Relaxed structures: amorphous SiO2/HfO2 with an oxide layer of 50% W and 50% Yb

Each slab has the added oxide between SiO2 below and HfO2 above. Learned potentials melted, quenched and relaxed it. DFT then relaxed only its middle, for up to 12 steps.

A slab (Hf24O114Si24W4Yb4), relaxed in r2SCAN:
170
Lattice="10.5 0 0 0 10.5 0 0 0 30" pbc="T T F"
O 1.223 1.496 5.388
O 0.797 4.043 5.381
O 8.543 4.627 5.357
O 10.306 6.548 5.379
O 5.775 4.204 5.618
O 3.434 2.932 5.673
O 0.224 9.252 5.717
Si 10.056 5 5.862
Si 1.808 2.898 5.997
Si 1.114 0.074 6.17
Si 7.151 4.893 6.181
O 6.842 6.506 6.213
O 2.092 7.518 6.209
O 2.669 10.062 6.223
Si 0.482 7.724 6.261
O 4.549 8.046 6.519
Si 4.738 3.371 6.575
Si 3.081 8.616 6.857
Si 5.918 7.465 7.15
O 5.706 2.26 7.346
O 0.391 0.531 7.538
O 10.038 4.964 7.493
O 1.788 3.089 7.635
O 7.397 4.171 7.628
O 6.677 8.809 7.632
O 8.363 1.619 7.723
O 4.088 4.281 7.771
O 0.072 7.45 7.837
Si 7.131 2.637 8.112
Si 9.507 0.617 8.345
O 5.611 6.534 8.443
O 2.691 8.867 8.422
O 8.942 9.605 8.45
Si 2.647 4.184 8.507
O 1.87 5.605 8.497
Si 0.286 5.98 8.517
Si 7.537 9.067 8.978
O 7.827 7.468 9.443
O 6.809 2.537 9.68
O 9.859 1.148 9.818
Si 6.551 6.559 9.781
O 2.785 3.641 9.985
Si 2.494 9.086 10.048
O 10.311 5.848 10.051
O 6.962 5.102 10.35
O 7.066 9.793 10.309
O 0.943 9.497 10.352
O 3.128 7.706 10.706
Si 6.823 3.572 10.872
Si 0.056 0.28 10.984
O 5.779 7.373 10.987
O 3.239 10.259 11.033
O 1.189 1.331 11.579
Si 10.181 6.277 11.621
Si 4.342 7.356 11.736
O 5.417 3.596 11.752
O 9.42 7.634 11.818
Yb 3.078 3.831 11.896
O 7.928 3.109 11.95
Yb 7.955 9.078 12.141
O 9.548 10.368 12.127
Si 2.501 0.638 12.202
O 4.373 5.759 12.281
O 1.233 6.196 12.29
O 9.473 5.059 12.452
O 3.304 1.876 12.886
Si 5.467 4.698 13.019
O 4.264 8.292 13.019
Si 8.411 4.107 13.147
O 6.985 4.971 13.454
O 1.842 10.201 13.473
O 1.897 4.159 13.73
O 7.534 7.649 13.813
Si 1.468 5.751 13.862
O 4.553 4.028 14.111
O 6.813 10.273 14.203
O 8.926 3.29 14.44
O 2.757 6.566 14.515
Hf 3.082 8.639 14.594
O 0.22 5.986 14.781
O 4.196 10.299 14.756
Si 0.968 0.231 14.878
O 9.943 0.808 14.931
Hf 3.059 2.869 14.869
W 5.749 0.435 15.449
O 1.798 1.474 15.449
W 7.281 7.183 15.489
O 7.067 1.947 15.746
O 5.513 6.811 15.702
O 1.268 9.316 15.651
O 4.564 1.963 15.984
W 8.872 2.043 15.996
O 8.243 5.781 16.009
O 2.981 4.073 16.451
O 3.514 8.222 16.483
O 7.968 8.503 16.475
Hf 3.736 6.047 16.56
Yb 10.32 5.827 16.785
O 5.816 9.957 16.925
O 1.865 6.523 17.111
O 9.379 3.394 17.167
O 5.397 4.531 17.224
O 8.807 0.805 17.284
Hf 1.784 8.509 17.649
Hf 4.299 2.958 17.745
O 10.315 7.649 18.015
Yb 8.902 9.276 18.243
O 0.499 10.172 18.241
O 3.057 10.205 18.412
O 5.631 1.587 18.529
O 4.165 6.231 18.547
O 2.563 2.307 18.553
O 0.132 5.145 18.785
O 7.212 6.746 18.819
Hf 6.007 5.224 18.988
Hf 5.113 10.087 18.984
W 1.531 0.932 19.136
O 7.073 9.566 19.322
Hf 9.483 3.765 19.436
O 0.055 2.06 19.493
O 7.445 3.589 19.49
O 1.915 7.991 19.604
O 4.766 3.638 19.732
Hf 0.1 6.787 20.099
O 4.916 8.445 20.109
Hf 6.054 2.338 20.343
Hf 3.496 6.941 20.319
O 9.04 8.169 20.3
Hf 7.006 7.848 20.425
O 1.855 0.4 20.76
O 5.323 0.54 20.77
O 9.159 5.352 20.75
O 1.859 5.824 20.819
O 5.48 6.019 20.786
O 0.115 1.757 22.4
O 3.622 1.753 22.395
O 7.127 1.754 22.395
O 0.125 7.009 22.409
O 3.631 7.008 22.4
O 7.126 7.006 22.404
O 0.122 4.483 22.598
O 3.626 4.48 22.586
O 7.125 4.479 22.595
O 0.12 9.728 22.601
O 3.621 9.728 22.594
O 7.125 9.726 22.596
Hf 1.871 0.345 22.883
Hf 5.374 0.342 22.877
Hf 8.871 0.346 22.884
Hf 1.876 5.599 22.884
Hf 5.375 5.597 22.883
Hf 8.873 5.598 22.89
Hf 0.121 3.01 23.985
Hf 3.623 3.01 23.977
Hf 7.122 3.006 23.981
Hf 0.122 8.262 23.994
Hf 3.624 8.259 23.987
Hf 7.123 8.258 23.991
O 5.374 1.714 24.346
O 1.871 1.718 24.351
O 8.869 1.715 24.358
O 1.876 4.159 24.406
O 5.37 4.156 24.407
O 8.871 4.157 24.414
O 1.881 6.967 24.359
O 5.374 6.964 24.36
O 8.872 6.966 24.366
O 1.872 9.41 24.415
O 5.373 9.408 24.41
O 8.871 9.409 24.419

A slab (Hf24O114Si24W4Yb4), relaxed in r2SCAN:
170
Lattice="10.5 0 0 0 10.5 0 0 0 30" pbc="T T F"
O 5.078 5.465 5.306
O 4.267 8.167 5.253
O 4.216 2.88 5.381
O 3.462 0.288 5.496
O 9.48 2.924 5.693
O 6.843 3.628 5.745
O 1.594 2.156 5.775
Si 5.203 6.975 5.932
O 1.657 8.867 5.892
Si 5.261 3.991 6.006
O 6.788 7.422 6.034
Si 3.259 9.254 6.003
O 10.28 0.239 6.128
Si 3.172 1.799 6.052
O 8.656 5.58 6.215
Si 0.085 1.847 6.324
Si 8.335 3.964 6.32
O 9.494 8.159 6.264
Si 0.212 9.227 6.615
Si 8.275 7.118 6.696
O 4.516 6.729 7.372
O 4.916 3.97 7.618
O 3.715 9.208 7.573
O 3.427 1.845 7.663
O 0.013 2.103 7.926
O 8.313 3.641 7.9
O 0.502 9.185 8.234
O 8.092 7.309 8.316
Si 3.869 7.798 8.371
Si 4.4 2.756 8.592
Si 9.313 2.744 8.794
O 2.362 7.375 8.799
O 5.733 1.923 8.987
Si 0.985 8.027 9.299
O 10.332 6.894 9.426
O 8.353 1.718 9.608
O 4.707 7.748 9.735
O 10.123 3.775 9.766
Si 8.759 7.058 9.775
O 3.746 3.415 9.896
Si 6.835 1.912 10.175
O 8.13 5.702 10.415
O 8.554 8.288 10.837
O 1.295 8.566 10.762
O 6.801 3.39 10.923
O 6.45 0.557 10.999
O 1.611 2.801 11.22
Si 0.422 3.912 11.151
Si 4.828 7.194 11.249
Si 3.172 3.18 11.384
Si 7.055 4.949 11.358
O 5.699 5.822 11.368
O 1.118 5.36 11.49
O 5.72 8.4 11.868
O 3.391 6.923 11.977
O 2.472 10.412 11.973
O 3.993 1.994 12.099
Si 6.242 9.909 12.12
Si 1.254 9.322 12.184
O 10.214 9.888 12.211
O 9.869 3.482 12.279
Si 8.948 8.876 12.342
O 3.341 4.425 12.38
Si 2.366 5.733 12.531
Si 3.633 0.606 12.804
O 7.705 4.915 12.9
O 7.659 9.772 12.891
O 5.07 10.449 13.114
Si 8.726 3.65 13.375
O 9.178 7.673 13.367
O 1.546 8.543 13.527
O 7.862 2.346 13.565
O 1.786 5.876 14.034
O 3.027 0.793 14.323
O 9.419 4.304 14.696
O 9.517 0.267 14.819
Yb 8.51 6.338 14.755
O 2.639 3.53 15.127
Yb 7.539 1.176 15.174
O 6.647 7.409 15.229
Yb 1.697 7.595 15.357
O 3.826 8.262 15.413
W 2.61 1.891 15.711
O 6.03 10.173 15.745
O 6.369 3.075 15.886
Yb 0.742 4.495 15.978
W 5.478 8.498 16.017
O 10.164 6.411 16.212
O 1.195 9.656 16.254
O 0.927 1.885 16.358
W 10.152 0.075 16.465
O 8.844 1.663 16.826
O 4.987 5.509 16.803
O 7.754 5.459 16.809
O 2.231 5.818 16.883
O 3.836 1.834 16.97
O 8.983 9.293 16.974
W 6.342 4.331 17.113
O 5.316 8.288 17.814
O 10.224 4.107 18.023
Hf 9.501 6.065 18.157
Hf 3.527 5.559 18.348
O 10.36 0.403 18.511
O 5.09 3.68 18.502
O 0.09 7.732 18.543
O 7.519 3.688 18.573
O 2.527 3.794 18.722
O 2.564 0.373 18.824
O 5.052 0.437 18.824
Hf 8.988 2.177 18.794
O 8.024 7.382 18.816
O 2.892 7.476 18.848
O 7.886 0.417 18.937
Hf 3.815 2.075 19.12
Hf 9.096 9.174 19.103
Hf 3.865 9.258 19.137
O 5.312 5.85 19.675
O 0.009 5.73 20.014
Hf 1.133 0.47 20.226
O 0.009 2.296 20.154
Hf 1.119 4.035 20.164
Hf 6.584 7.299 20.246
Hf 1.279 7.44 20.187
Hf 6.431 0.416 20.279
Hf 6.375 3.937 20.284
O 5.316 8.992 20.43
O 0.039 9.245 20.518
O 5.232 2.222 20.57
O 2.465 5.639 20.633
O 2.49 2.139 20.713
O 7.772 2.272 20.651
O 7.78 9.139 20.716
O 2.538 9.193 20.718
O 7.612 5.573 20.774
O 1.334 0.413 22.343
O 6.584 0.41 22.343
O 1.334 3.911 22.345
O 6.581 3.912 22.345
O 1.334 7.412 22.342
O 6.584 7.408 22.342
O 3.861 0.412 22.544
O 9.114 0.409 22.543
O 3.862 3.915 22.543
O 9.112 3.906 22.544
O 3.863 7.412 22.541
O 9.112 7.409 22.541
Hf 2.751 2.163 22.828
Hf 8.001 2.158 22.829
Hf 2.75 5.664 22.828
Hf 8.001 5.659 22.828
Hf 2.751 9.161 22.828
Hf 8.002 9.16 22.828
Hf 0.09 0.407 23.931
Hf 5.337 0.41 23.93
Hf 0.087 3.906 23.93
Hf 5.336 3.912 23.931
Hf 0.087 7.408 23.929
Hf 5.339 7.41 23.929
O 1.385 2.159 24.301
O 6.632 2.159 24.3
O 1.385 5.662 24.302
O 6.636 5.663 24.302
O 1.385 9.159 24.301
O 6.634 9.163 24.299
O 4.191 2.164 24.356
O 9.444 2.157 24.355
O 4.194 5.664 24.355
O 9.445 5.658 24.353
O 4.193 9.16 24.355
O 9.444 9.158 24.355

A slab (Hf24O114Si24W4Yb4), relaxed in r2SCAN:
170
Lattice="10.5 0 0 0 10.5 0 0 0 30" pbc="T T F"
O 6.141 0.869 5.295
O 4.824 8.987 5.416
O 6.362 3.542 5.522
O 5.346 5.989 5.474
O 8.602 1.873 5.582
O 3.577 0.885 5.916
Si 7.016 2.098 5.922
Si 4.957 0.007 6.023
O 10.083 3.88 6.045
O 0.947 1.643 6.056
O 1.465 5.712 6.15
O 9.335 6.486 6.106
Si 5.143 7.518 6.083
Si 9.977 2.309 6.391
Si 5.979 4.816 6.452
Si 10.425 5.354 6.602
O 6.708 7.78 6.564
Si 2.174 0.802 6.736
O 1.809 9.721 6.708
O 3.753 7.246 6.947
Si 7.979 6.825 6.982
O 7.331 5.355 7.171
Si 2.366 6.455 7.301
O 6.782 2.084 7.535
O 5.356 10.391 7.621
O 5.014 4.557 7.732
O 1.222 7.476 7.846
O 9.706 1.882 7.938
Si 1.21 9.049 8.056
O 10.347 5.186 8.217
O 2.41 1.189 8.332
O 8.545 7.534 8.301
O 10.334 9.829 8.331
Si 6.513 0.741 8.392
O 2.702 5.34 8.428
O 7.905 10.429 8.411
Si 9.359 0.531 8.772
Si 4.13 4.897 9.049
O 2.128 9.366 9.342
O 4.999 6.116 9.74
Si 2.34 0.413 9.768
Si 10.44 5.101 9.824
Si 8.659 7.405 9.912
O 6.043 0.725 9.951
O 9.186 0.92 10.319
O 3.6 4.006 10.313
O 9.189 5.955 10.345
O 4.948 8.666 10.306
O 10.149 3.672 10.542
O 9.812 8.39 10.504
O 1.347 5.545 10.561
O 7.205 7.543 10.56
O 3.633 0.46 10.689
O 1.183 1.014 10.719
Si 5.628 7.242 10.736
Si 5.092 10.229 10.842
Si 2.501 4.674 11.362
Si 10.264 0.941 11.501
Si 0.125 8.641 11.896
O 1.7 8.607 11.991
Si 0.061 3.576 12.122
O 1.684 3.539 12.18
O 5.47 6.718 12.283
O 5.213 10.058 12.413
O 10.135 10.127 12.396
O 3.221 5.558 12.478
O 10.025 2.129 12.572
O 9.869 7.737 13.041
O 9.943 4.757 13.071
Yb 3.326 9.377 13.114
Si 4.325 6.309 13.39
O 3.814 7.632 14.095
O 6.108 0.712 14.535
Si 9.798 8.314 14.536
O 4.769 5.21 14.617
O 2.924 0.19 14.751
W 9.862 5.119 14.943
O 0.637 9.172 14.877
O 8.428 9.176 14.851
O 8.31 4.213 14.979
O 1.092 4.622 15.007
O 9.661 6.923 15.392
W 7.428 0.116 15.507
O 0.857 1.844 15.556
O 8.473 1.485 15.803
W 1.309 0.173 15.896
Yb 4.478 1.156 16.215
O 3.466 2.995 16.181
O 5.866 2.932 16.343
W 4.728 4.512 16.358
Yb 1.493 3.564 16.792
Yb 7.914 3.349 16.903
O 9.901 4.571 16.869
O 3.178 5.352 16.974
O 6.231 5.38 16.988
O 6.402 10.43 16.985
O 10.438 10.381 17.063
O 2.675 0.244 17.168
O 4.694 4.235 18.626
O 4.674 1.532 18.677
O 8.121 1.721 18.664
O 1.151 1.721 18.78
O 1.254 4.34 18.773
O 8.105 4.322 18.792
O 1.159 6.787 18.849
O 8.209 6.781 18.846
O 4.686 6.762 18.946
O 4.672 9.58 18.891
O 8.206 9.655 18.865
O 1.222 9.644 19.045
Hf 9.97 0.2 19.13
Hf 9.93 5.543 19.082
Hf 2.959 5.572 19.128
Hf 6.413 5.565 19.145
Hf 6.435 0.175 19.16
Hf 2.946 0.183 19.251
Hf 4.683 2.888 20.249
Hf 1.191 2.942 20.342
Hf 8.16 2.905 20.331
Hf 8.204 8.162 20.337
Hf 1.183 8.134 20.38
Hf 4.691 8.164 20.383
O 2.992 4.043 20.509
O 6.375 4.033 20.533
O 9.924 4.043 20.462
O 6.452 9.264 20.604
O 9.921 9.253 20.608
O 6.43 1.5 20.737
O 2.963 9.245 20.697
O 2.945 1.532 20.776
O 9.886 1.515 20.751
O 9.932 6.724 20.778
O 2.904 6.751 20.805
O 6.462 6.764 20.805
O 8.179 7.897 22.448
O 1.178 2.647 22.455
O 4.671 2.65 22.453
O 8.179 2.647 22.452
O 1.177 7.896 22.45
O 4.671 7.899 22.45
O 1.181 0.12 22.645
O 4.679 0.124 22.644
O 8.181 0.122 22.646
O 1.182 5.369 22.646
O 4.679 5.373 22.645
O 8.181 5.371 22.64
Hf 2.929 1.241 22.938
Hf 6.431 1.239 22.936
Hf 9.931 1.238 22.938
Hf 2.929 6.49 22.936
Hf 6.431 6.489 22.931
Hf 9.932 6.488 22.933
Hf 1.181 3.903 24.039
Hf 4.679 3.906 24.036
Hf 8.182 3.905 24.033
Hf 1.18 9.152 24.035
Hf 4.679 9.155 24.034
Hf 8.181 9.151 24.033
O 2.929 2.614 24.41
O 6.429 2.614 24.404
O 9.93 2.611 24.408
O 2.927 7.863 24.406
O 6.43 7.863 24.399
O 9.929 7.86 24.402
O 2.932 5.056 24.466
O 6.433 5.055 24.46
O 9.929 5.054 24.462
O 2.931 10.305 24.464
O 6.43 10.303 24.463
O 9.931 10.302 24.465

A slab (Hf24O114Si24W4Yb4), relaxed in r2SCAN:
170
Lattice="10.5 0 0 0 10.5 0 0 0 30" pbc="T T F"
O 1.266 4.502 5.303
O 0.423 7.21 5.412
O 9.204 5.132 5.48
O 2.024 1.841 5.629
O 6.231 4.824 5.668
O 7.524 7.031 5.737
O 1.295 9.807 5.696
O 6.347 9.361 5.818
Si 0.225 5.643 5.868
O 9.134 9.117 5.851
O 3.734 3.728 6.012
Si 2.143 3.384 6.132
Si 7.704 5.474 6.075
Si 0.193 8.676 6.136
O 3.873 10.435 6.22
Si 7.675 8.526 6.298
Si 2.305 0.413 6.362
Si 4.957 4.532 6.697
Si 5.14 9.681 6.893
O 4.251 5.845 7.335
O 0.579 5.734 7.462
O 7.866 5.01 7.623
O 4.654 8.32 7.632
O 1.551 3.405 7.674
O 0.396 8.59 7.728
O 2.048 0.667 7.946
O 5.615 3.677 7.913
O 7.579 8.41 7.924
O 5.914 10.472 8.095
O 7.849 2.363 8.363
Si 7.139 3.821 8.443
Si 4.088 7.032 8.422
Si 1.022 4.642 8.586
O 2.556 7.418 8.773
Si 7.001 9.549 8.918
Si 1.189 8.236 9.076
O 8.276 10.461 9.326
Si 2.279 0.393 9.506
O 10.146 4.727 9.513
Si 8.18 1.52 9.727
O 4.903 6.674 9.721
O 2.061 4.76 9.889
O 0.164 7.352 9.909
O 1.441 9.57 9.925
O 7.053 4.363 10.021
O 3.763 0.084 10.096
O 1.657 1.684 10.194
O 6.448 8.76 10.225
O 9.533 2.083 10.38
Si 10.073 6.019 10.54
O 6.929 1.639 10.712
O 8.558 6.279 10.937
Si 5.508 7.613 10.882
Si 0.413 1.934 11.186
Si 7.314 5.325 11.297
Si 1.708 4.639 11.54
Si 4.042 10.024 11.617
O 4.346 8.42 11.658
O 6.183 6.434 11.773
O 0.9 3.261 11.946
O 0.508 5.74 11.851
O 0.223 0.639 12.13
Si 6.14 1.679 12.112
O 5.146 2.924 12.161
O 5.287 0.289 12.252
O 2.938 4.888 12.497
O 2.722 10.261 12.506
O 7.578 4.556 12.723
Si 1.199 10.188 12.991
O 7.194 1.631 13.341
O 0.614 8.755 13.31
Yb 4.566 4.212 13.584
O 8.583 6.641 14.056
Si 7.652 5.359 14.172
O 1.215 0.548 14.444
Yb 10.487 7.274 14.605
O 6.117 5.408 14.738
O 5.39 2.864 15.112
Hf 6.876 1.61 15.257
O 8.851 0.821 15.392
O 8.456 4.38 15.358
O 3.074 3.959 15.693
W 10.491 0.23 15.758
O 1.596 6.23 15.788
O 5.998 10.366 15.832
O 10.47 8.982 16.072
O 9.629 6.533 16.56
Yb 5.573 4.335 16.69
W 2.175 4.929 16.874
O 7.103 2.554 17.044
O 0.596 1.16 17.1
O 0.338 4.253 17.07
W 8.988 4.982 17.07
O 4.035 8.649 17.209
O 3.886 0.994 17.285
W 5.048 10.123 17.345
O 3.838 5.724 17.434
O 7.249 5.496 17.467
O 6.265 9.142 18.482
O 2.347 3.593 18.561
O 8.94 3.644 18.632
O 1.765 6.109 18.735
O 5.385 3.568 18.772
O 5.603 0.922 18.907
O 8.916 1.037 18.93
Hf 3.577 7.332 18.864
O 1.91 8.609 18.904
O 9.078 8.678 18.923
Yb 0.305 2.213 18.984
Hf 7.325 2.281 19.039
O 9.154 6.137 18.958
O 2.121 1.041 19.196
Hf 3.786 2.179 19.24
O 5.532 6.601 19.198
Hf 7.392 7.487 19.258
Hf 0.24 7.571 19.331
O 3.997 8.989 20.147
Hf 2.046 4.805 20.393
Hf 5.496 4.904 20.386
Hf 2.088 10.036 20.426
Hf 9.07 10.165 20.421
O 7.255 3.72 20.517
O 0.32 3.753 20.505
Hf 9.054 4.781 20.465
Hf 5.695 10.066 20.492
O 3.77 3.688 20.692
O 3.603 6.24 20.727
O 7.307 8.848 20.757
O 0.294 8.969 20.757
O 0.218 0.945 20.871
O 3.942 0.944 20.912
O 7.276 0.97 20.871
O 7.388 6.192 20.866
O 0.32 6.258 20.901
O 2.053 5.07 22.521
O 5.556 5.061 22.524
O 9.053 5.065 22.521
O 2.048 10.316 22.52
O 5.554 10.312 22.526
O 9.044 10.315 22.524
O 2.053 2.34 22.722
O 5.553 2.337 22.729
O 9.051 2.34 22.725
O 2.051 7.592 22.706
O 5.55 7.586 22.714
O 9.048 7.59 22.711
Hf 0.3 1.226 23.01
Hf 3.801 1.226 23.016
Hf 7.302 1.223 23.017
Hf 0.299 6.475 22.999
Hf 3.799 6.473 23.004
Hf 7.3 6.471 23.004
Hf 2.053 3.812 24.107
Hf 5.555 3.808 24.111
Hf 9.055 3.811 24.109
Hf 2.049 9.056 24.1
Hf 5.551 9.053 24.104
Hf 9.049 9.054 24.103
O 0.304 2.66 24.538
O 3.802 2.66 24.543
O 7.304 2.658 24.545
O 0.302 5.101 24.472
O 3.8 5.099 24.476
O 7.305 5.098 24.479
O 0.301 7.905 24.526
O 3.797 7.904 24.53
O 7.3 7.902 24.531
O 0.296 10.345 24.475
O 3.796 10.344 24.478
O 7.299 10.342 24.484

A slab (Hf24O114Si24W4Yb4), relaxed in r2SCAN:
170
Lattice="10.5 0 0 0 10.5 0 0 0 30" pbc="T T F"
O 4.432 2.27 5.228
O 1.666 3.479 5.345
O 6.175 0.134 5.514
O 7.003 2.709 5.646
O 9.395 3.806 5.573
O 8.606 9.774 5.897
Si 5.783 1.675 5.955
Si 3.135 2.977 5.961
O 7.207 5.324 6.188
O 6.801 7.912 6.17
O 0.163 8.031 6.22
Si 0.353 3.848 6.297
Si 7.929 3.869 6.299
Si 7.053 9.508 6.34
O 0.58 0.2 6.454
O 3.737 4.37 6.527
Si 10.016 9.482 6.637
O 2.503 6.864 6.673
O 0.433 5.36 6.913
O 2.725 1.775 6.967
Si 6.63 6.561 7.075
Si 0.928 6.899 7.126
Si 3.577 5.791 7.272
O 0.365 2.667 7.443
O 5.041 6.431 7.364
Si 1.262 1.297 7.457
O 5.627 1.62 7.59
O 8.175 3.65 7.886
O 6.676 9.743 7.913
O 9.646 9.429 8.205
O 7.392 6.573 8.52
Si 6.426 0.661 8.648
O 2.892 5.455 8.704
O 0.65 7.372 8.682
O 1.536 0.612 8.885
O 7.923 1.244 8.91
Si 7.889 2.866 9.255
Si 10.28 8.53 9.407
O 6.425 3.242 9.87
Si 7.621 7.111 10.023
O 5.751 0.184 10.069
O 9.008 7.925 10.189
Si 3.12 5.574 10.265
O 8.931 3.221 10.415
O 6.369 8.066 10.399
Si 1.168 0.404 10.451
O 0.74 9.326 10.453
O 4.596 5.008 10.562
O 3.048 7.112 10.737
O 10.34 1.162 10.924
O 1.933 4.689 10.914
Si 5.439 3.735 11.061
O 7.764 5.878 11.073
Si 5.866 9.432 11.12
O 2.338 0.947 11.431
O 4.453 2.518 11.402
Si 9.569 2.371 11.636
O 4.386 9.139 11.775
Si 3.441 7.843 12.128
O 6.925 9.699 12.348
Si 3.28 1.926 12.363
O 0.054 3.423 12.383
Si 1.407 4.286 12.382
O 6.227 4.267 12.395
Si 7.379 5.426 12.59
O 8.585 1.829 12.783
O 1.994 8.228 12.848
O 2.499 3.247 12.992
O 9.814 7.831 12.987
O 4.185 6.837 13.118
O 1.101 5.689 13.157
O 6.943 6.859 13.315
Si 0.769 7.268 13.362
O 3.916 1.122 13.571
O 8.391 4.738 13.624
Hf 8.018 8.568 13.623
Yb 8.362 2.898 14.501
Yb 5.321 0.191 14.677
Yb 5.282 7.226 14.768
O 3.947 9.02 14.938
O 6.585 8.955 14.91
O 0.868 7.5 15.014
O 9.161 10.029 15.15
O 6.374 2.153 15.209
O 8.625 7.296 15.355
O 1.441 0.114 15.82
Hf 2.292 8.745 15.838
O 3.229 6.744 15.945
O 9.91 2.056 16.093
O 5.273 5.196 16.066
W 10.203 0.253 16.382
W 9.904 7.163 16.537
Hf 5.991 3.38 16.651
O 10.487 5.468 16.664
O 4.681 0.33 16.829
O 7.822 3.799 16.76
O 3.214 3.865 16.985
O 0.402 8.674 17.061
W 3.706 5.6 17.222
O 3.12 8.667 17.737
Yb 9.741 3.724 17.752
O 5.859 8.443 17.786
O 9.565 0.174 18.082
O 8.94 7.233 18.09
W 4.809 9.726 18.237
O 5.141 2.699 18.431
O 4.993 5.915 18.52
O 2.348 6.09 18.472
O 2.261 1.016 18.644
Hf 3.004 2.8 18.737
O 1.237 3.675 18.852
O 5.925 0.285 19.274
O 8.995 2.388 19.267
O 9.058 5.028 19.426
Hf 2.573 7.84 19.576
O 1.146 9.026 20.005
O 3.767 9.408 19.966
Hf 9.018 0.385 20.105
Hf 8.921 7.076 20.066
O 8.613 8.995 20.134
O 3.512 4.122 20.236
Hf 5.619 1.983 20.288
Hf 2.045 0.206 20.427
O 6.527 3.845 20.475
Hf 1.486 4.853 20.514
Hf 5.356 5.483 20.46
Hf 8.704 3.629 20.743
O 3.712 1.538 20.836
O 0.355 6.584 20.808
O 0.231 0.996 20.908
O 7.083 6.554 20.853
O 3.654 6.679 20.907
O 7.458 1.488 21.003
O 0.146 3.732 21.274
O 1.952 0.043 22.564
O 5.453 0.047 22.564
O 8.959 0.043 22.565
O 1.95 5.293 22.565
O 5.449 5.296 22.563
O 8.959 5.295 22.565
O 1.951 2.571 22.76
O 5.448 2.574 22.757
O 8.949 2.572 22.762
O 1.948 7.821 22.764
O 5.447 7.823 22.761
O 8.945 7.821 22.763
Hf 0.2 1.458 23.048
Hf 3.699 1.46 23.048
Hf 7.197 1.462 23.049
Hf 3.697 6.711 23.05
Hf 0.197 6.708 23.051
Hf 7.196 6.71 23.051
Hf 1.951 4.045 24.149
Hf 5.448 4.046 24.148
Hf 8.952 4.045 24.149
Hf 1.949 9.296 24.15
Hf 5.448 9.296 24.149
Hf 8.949 9.295 24.15
O 0.2 0.089 24.522
O 3.698 0.091 24.52
O 7.2 0.09 24.519
O 0.201 5.34 24.524
O 3.698 5.341 24.522
O 7.2 5.339 24.52
O 0.2 2.899 24.572
O 3.701 2.899 24.574
O 7.197 2.9 24.573
O 0.196 8.148 24.574
O 7.194 8.149 24.577
O 3.699 8.151 24.575
